Relaxed structures: Fm-3m ZrO2(111) on P21 Te2O5(10-1)

7 cells of ZrO2(111) on 2 of Te2O5(10-1), with [12-3] along [010]; the film is strained by +1.0% and −1.5% in the plane and +0.5% along its normal. The learned potential PET-MAD placed the film on the substrate, for up to three pairs of terminations. DFT then relaxed up to 6 Å on each side of the interface, with the rest of the substrate held and the rest of the film rigid, and the same atoms of each slab alone.

The strained slab of Fm-3m ZrO2(111) alone (98 O and 49 Zr atoms), relaxed in r2SCAN+rVV10:
147
Lattice="-9.3615 0 0 -4.6808 -8.3112 0 0 0 33.6" pbc="T T F"
O -4.379 -7.462 7.212
O -10.396 -6.275 7.211
O -7.052 -5.09 7.211
O -3.709 -3.903 7.211
O -9.728 -2.713 7.211
O -6.384 -1.527 7.21
O -3.041 -0.34 7.21
Zr -11.77 -7.817 8.007
Zr -8.425 -6.63 8.007
Zr -5.083 -5.445 8.006
Zr -11.101 -4.257 8.007
Zr -7.757 -3.067 8.008
Zr -4.414 -1.881 8.007
Zr -1.072 -0.696 8.007
O -9.736 -8.243 8.746
O -6.393 -7.056 8.747
O -12.41 -5.869 8.747
O -9.066 -4.68 8.746
O -5.724 -3.493 8.746
O -2.381 -2.307 8.747
O -8.398 -1.118 8.746
O -11.777 -7.824 10.157
O -8.434 -6.636 10.156
O -5.09 -5.449 10.155
O -11.108 -4.261 10.156
O -7.765 -3.073 10.157
O -4.422 -1.887 10.156
O -1.078 -0.7 10.156
Zr -9.766 -8.223 10.902
Zr -6.422 -7.036 10.902
Zr -12.44 -5.848 10.902
Zr -9.097 -4.661 10.902
Zr -5.753 -3.474 10.901
Zr -2.41 -2.286 10.902
Zr -8.428 -1.099 10.902
O -4.416 -7.43 11.64
O -10.434 -6.243 11.641
O -7.091 -5.056 11.64
O -3.747 -3.868 11.64
O -9.766 -2.681 11.641
O -6.422 -1.494 11.641
O -3.079 -0.306 11.64
O -9.796 -8.203 13.114
O -6.452 -7.015 13.114
O -12.47 -5.828 13.114
O -9.127 -4.641 13.114
O -5.784 -3.453 13.114
O -2.44 -2.266 13.114
O -8.458 -1.079 13.114
Zr -4.441 -7.415 13.854
Zr -10.459 -6.228 13.854
Zr -7.116 -5.04 13.854
Zr -3.772 -3.853 13.854
Zr -9.79 -2.666 13.854
Zr -6.447 -1.478 13.854
Zr -3.104 -0.291 13.854
O -11.791 -7.813 14.594
O -8.448 -6.626 14.594
O -5.104 -5.438 14.594
O -11.122 -4.251 14.594
O -7.779 -3.064 14.594
O -4.436 -1.876 14.594
O -1.092 -0.689 14.594
O -4.446 -7.411 16.061
O -10.464 -6.224 16.061
O -7.121 -5.036 16.061
O -3.778 -3.849 16.061
O -9.796 -2.662 16.061
O -6.452 -1.474 16.061
O -3.109 -0.287 16.061
Zr -11.796 -7.811 16.801
Zr -8.453 -6.623 16.801
Zr -5.11 -5.436 16.801
Zr -11.128 -4.249 16.801
Zr -7.784 -3.061 16.801
Zr -4.441 -1.874 16.801
Zr -1.098 -0.687 16.801
O -9.785 -8.209 17.541
O -6.442 -7.021 17.541
O -12.46 -5.834 17.541
O -9.116 -4.647 17.541
O -5.773 -3.459 17.541
O -2.43 -2.272 17.541
O -8.448 -1.085 17.541
O -11.802 -7.807 19.009
O -8.458 -6.62 19.009
O -5.115 -5.432 19.009
O -11.133 -4.245 19.009
O -7.79 -3.058 19.009
O -4.446 -1.87 19.009
O -1.103 -0.683 19.009
Zr -9.79 -8.207 19.748
Zr -6.447 -7.019 19.748
Zr -12.465 -5.832 19.748
Zr -9.122 -4.644 19.748
Zr -5.778 -3.457 19.748
Zr -2.435 -2.27 19.748
Zr -8.453 -1.083 19.748
O -4.436 -7.417 20.488
O -10.454 -6.23 20.488
O -7.11 -5.043 20.488
O -3.767 -3.855 20.488
O -9.785 -2.668 20.488
O -6.442 -1.48 20.488
O -3.098 -0.293 20.488
O -9.814 -8.19 21.956
O -6.47 -7.003 21.956
O -12.488 -5.815 21.956
O -9.145 -4.628 21.956
O -5.802 -3.441 21.956
O -2.458 -2.253 21.956
O -8.476 -1.066 21.956
Zr -4.466 -7.398 22.69
Zr -10.484 -6.21 22.69
Zr -7.14 -5.023 22.69
Zr -3.797 -3.836 22.69
Zr -9.815 -2.648 22.69
Zr -6.472 -1.461 22.69
Zr -3.128 -0.274 22.69
O -11.815 -7.795 23.439
O -8.472 -6.608 23.439
O -5.128 -5.421 23.439
O -11.146 -4.234 23.439
O -7.803 -3.046 23.439
O -4.46 -1.859 23.439
O -1.116 -0.672 23.439
O -4.497 -7.377 24.85
O -10.515 -6.189 24.85
O -7.171 -5.002 24.85
O -3.828 -3.815 24.85
O -9.846 -2.627 24.85
O -6.503 -1.44 24.85
O -3.159 -0.253 24.85
Zr -11.808 -7.803 25.593
Zr -8.465 -6.616 25.593
Zr -5.122 -5.428 25.593
Zr -11.14 -4.241 25.593
Zr -7.796 -3.054 25.593
Zr -4.453 -1.867 25.593
Zr -1.109 -0.679 25.593
O -9.856 -8.156 26.399
O -6.513 -6.969 26.399
O -12.531 -5.782 26.399
O -9.188 -4.594 26.399
O -5.844 -3.407 26.399
O -2.501 -2.22 26.399
O -8.519 -1.032 26.399
